Relaxed structures: CoAl(110) on LaAlO3(10−14) (rhombohedral perovskite structure)

The metal film is strained to fit the substrate, and the learned potential PET-MAD placed it. DFT then relaxed the substrate's upper half and the film's two nearest planes, with the rest of the film rigid.

The interface (24 Al, 16 Co, 8 La and 24 O atoms), relaxed in r2SCAN+rVV10:
72
Lattice="-3.0925 4.3695 0 -6.1739 -4.3695 0 0 0 29.5844" pbc="T T F"
O -7.125 -2.988 5.5
O -5.192 0.827 5.5
La -6.18 -1.087 6.442
La -3.085 1.086 6.442
O -1.564 -1.055 6.476
O -7.694 1.06 6.476
Al -6.291 -4.184 6.59
Al -6.043 2.012 6.59
O -3.945 -1.035 7.612
O -2.293 3.178 7.612
O -6.812 -3.35 8.087
O -5.43 1.244 8.087
Al -7.709 -2.17 9.183
La -1.53 -1.082 9.212
O -6.225 -0.996 9.175
Al -4.616 0.005 9.183
O -3.015 1.014 9.175
La -7.708 1.101 9.212
O -3.884 -1.201 10.459
O -2.43 3.291 10.459
O -6.884 -3.141 10.608
O -5.257 1.106 10.608
La -6.157 -1.074 11.831
La -3.066 1.105 11.831
Al -3.07 -2.158 11.891
O -1.584 -0.98 11.885
Al -9.236 0.007 11.891
O -7.631 1.017 11.884
O -3.975 -0.984 12.982
O -2.255 3.133 12.982
O -6.766 -3.369 13.498
O -5.434 1.294 13.498
Al -7.761 -2.071 14.408
Al -4.54 -0.077 14.408
O -6.185 -1.011 14.464
O -3.016 1.058 14.464
La -1.52 -1.054 14.698
La -7.679 1.101 14.7
O -3.768 -1.2 15.595
O -8.565 -0.97 15.596
Al -8.5 -1.067 17.426
Al -3.84 -1.105 17.425
Al -6.937 -3.274 17.876
Al -5.403 1.104 17.876
Co -4.624 -3.27 18.085
Co -6.171 -1.085 18.063
Co -1.537 -1.085 18.085
Co -3.084 1.098 18.064
Co -7.725 -2.164 20
Al -5.405 -2.181 20.01
Co -3.09 -2.167 20.015
Co -9.253 -0.005 20.015
Al -6.937 0.01 20.01
Co -4.618 -0.008 20
Al -2.306 0.012 20.01
Al -3.863 2.185 20.01
Al -6.941 -3.271 22.044
Co -4.625 -3.271 22.044
Al -8.488 -1.086 22.044
Co -6.171 -1.086 22.044
Al -3.854 -1.086 22.044
Co -1.538 -1.086 22.044
Al -5.401 1.099 22.044
Co -3.084 1.099 22.044
Co -6.168 -4.363 24.036
Co -7.715 -2.178 24.036
Al -5.398 -2.178 24.036
Co -3.081 -2.178 24.036
Al -6.944 0.006 24.036
Co -4.628 0.006 24.036
Al -2.311 0.006 24.036
Al -3.857 2.191 24.036

The substrate's slab alone (8 Al, 8 La and 24 O atoms), relaxed in r2SCAN+rVV10:
40
Lattice="-3.0925 4.3695 0 -6.1739 -4.3695 0 0 0 29.5844" pbc="T T F"
O -7.125 -2.988 5.5
O -5.192 0.827 5.5
La -6.18 -1.087 6.442
La -3.085 1.086 6.442
O -1.564 -1.055 6.476
O -7.694 1.06 6.476
Al -6.291 -4.184 6.59
Al -6.043 2.012 6.59
O -3.945 -1.035 7.612
O -2.293 3.178 7.612
O -6.812 -3.35 8.087
O -5.43 1.244 8.087
Al -7.709 -2.17 9.183
La -1.53 -1.082 9.212
O -6.225 -0.996 9.175
Al -4.616 0.005 9.183
O -3.015 1.014 9.175
La -7.708 1.101 9.212
O -3.884 -1.201 10.459
O -2.43 3.291 10.459
O -6.884 -3.141 10.608
O -5.257 1.106 10.608
Al -6.154 -4.348 11.883
La -6.154 -1.075 11.854
O -1.58 -0.988 11.891
O -7.636 1.023 11.891
La -3.065 1.108 11.854
Al -6.152 2.197 11.883
O -3.957 -0.992 12.978
O -2.257 3.152 12.978
O -6.824 -3.308 13.454
O -5.395 1.218 13.454
Al -7.82 -1.987 14.474
Al -4.479 -0.16 14.474
La -1.511 -1.061 14.624
O -6.168 -1.034 14.587
La -7.682 1.111 14.623
O -3.032 1.081 14.587
O -3.645 -1.356 15.565
O -8.67 -0.802 15.565

The strained film alone (16 Al and 16 Co atoms), relaxed in r2SCAN+rVV10:
32
Lattice="-3.0925 4.3695 0 -6.1739 -4.3695 0 0 0 29.5844" pbc="T T F"
Al -3.63 -1.671 17.567
Al -5.177 0.514 17.567
Al -0.543 0.514 17.567
Al -2.09 2.699 17.567
Co -7.493 0.514 17.85
Co -4.406 2.699 17.85
Co -5.947 -1.671 17.85
Co -2.86 0.514 17.85
Al -5.175 -2.764 19.787
Al -6.721 -0.58 19.787
Co -4.405 -0.58 19.802
Al -2.088 -0.579 19.787
Co -5.951 1.605 19.802
Al -3.634 1.605 19.787
Co -1.318 1.605 19.802
Co -2.864 3.79 19.802
Co -5.949 -1.673 21.828
Al -3.633 -1.673 21.828
Co -7.495 0.512 21.828
Al -5.179 0.512 21.828
Co -2.862 0.512 21.828
Al -0.546 0.512 21.828
Co -4.409 2.697 21.828
Al -2.092 2.697 21.828
Al -5.176 -2.765 23.82
Al -6.722 -0.58 23.82
Co -4.406 -0.58 23.82
Al -2.089 -0.58 23.82
Co -5.952 1.604 23.82
Al -3.635 1.604 23.82
Co -1.319 1.604 23.82
Co -2.865 3.789 23.82
